Relaxed structures: Pmn21 Cu2ZnSiS4(010) on R3m InSe(0001)

2 cells of Cu2ZnSiS4(010) on 6 of InSe(0001), with [100] along [10-10]; the film is strained by −1.1% and −4.3% in the plane and +2.8% along its normal. The learned potential PET-MAD placed the film on the substrate, for up to three pairs of terminations. DFT then relaxed up to 6 Å on each side of the interface, with the rest of the substrate held and the rest of the film rigid, and the same atoms of each slab alone.

The strained slab of Pmn21 Cu2ZnSiS4(010) alone (24 Cu, 48 S, 12 Si and 12 Zn atoms), relaxed in r2SCAN+rVV10:
96
Lattice="0 6.9663 0 -12.066 0 0 0 0 32" pbc="T T F"
S -9.988 2.843 7.079
S -3.955 2.843 7.079
S -9.988 6.422 7.078
S -3.955 6.422 7.078
Cu -12.043 2.938 7.795
Cu -6.01 2.938 7.795
Cu -12.043 6.325 7.794
Cu -6.01 6.325 7.794
Si -9.386 1.149 8.211
S -7.233 1.148 8.216
Si -3.353 1.149 8.211
S -1.2 1.148 8.216
Zn -9.466 4.632 8.436
Zn -3.433 4.632 8.436
S -7.121 4.632 8.658
S -1.088 4.632 8.658
S -10.059 1.148 10.256
S -4.026 1.148 10.256
Zn -6.338 1.149 10.366
Zn -0.305 1.149 10.366
S -10.248 4.631 10.613
Si -6.344 4.631 10.644
S -4.215 4.631 10.613
Si -0.311 4.631 10.644
Cu -9.294 2.821 11.601
Cu -3.261 2.821 11.601
Cu -9.295 6.441 11.603
Cu -3.262 6.441 11.603
S -7.051 2.923 11.695
S -1.018 2.923 11.695
S -7.052 6.34 11.694
S -1.019 6.34 11.694
S -10.052 2.822 13.758
S -4.019 2.822 13.758
Cu -6.269 2.932 13.827
Cu -0.236 2.932 13.827
Cu -6.275 6.322 13.825
Cu -0.242 6.322 13.825
S -10.055 6.438 13.759
S -4.022 6.438 13.759
S -7.222 1.147 14.847
S -1.189 1.147 14.847
Si -9.349 1.146 14.868
Si -3.316 1.146 14.868
Zn -9.382 4.63 15.028
Zn -3.349 4.63 15.028
S -7.064 4.629 15.128
S -1.031 4.629 15.128
S -10.079 1.147 16.87
S -4.046 1.147 16.87
Zn -6.362 1.147 16.976
Zn -0.329 1.147 16.976
Si -6.335 4.63 17.13
Si -0.302 4.63 17.13
S -10.24 4.63 17.156
S -4.207 4.63 17.156
Cu -9.287 2.839 18.175
Cu -3.254 2.839 18.175
S -7.036 2.956 18.242
S -1.003 2.956 18.242
S -7.038 6.305 18.241
S -1.005 6.305 18.241
Cu -9.288 6.421 18.175
Cu -3.255 6.421 18.175
S -10.066 2.862 20.297
S -4.033 2.862 20.297
S -10.07 6.41 20.298
S -4.037 6.41 20.298
Cu -6.279 2.966 20.4
Cu -0.245 2.966 20.4
Cu -6.283 6.295 20.396
Cu -0.25 6.295 20.396
Si -9.365 1.152 21.344
Si -3.332 1.152 21.344
S -7.237 1.149 21.365
S -1.204 1.149 21.365
Zn -9.366 4.636 21.637
Zn -3.333 4.636 21.637
S -7.048 4.633 21.744
S -1.015 4.633 21.744
S -10.152 1.151 23.316
S -4.119 1.151 23.316
Zn -6.486 1.154 23.552
Zn -0.453 1.154 23.552
S -10.248 4.633 23.793
Si -6.364 4.635 23.791
S -4.215 4.633 23.793
Si -0.331 4.635 23.791
Cu -9.002 2.827 24.168
Cu -2.969 2.827 24.168
Cu -9.007 6.44 24.165
Cu -2.974 6.44 24.165
S -6.971 2.951 24.929
S -0.938 2.951 24.929
S -6.974 6.321 24.925
S -0.941 6.321 24.925
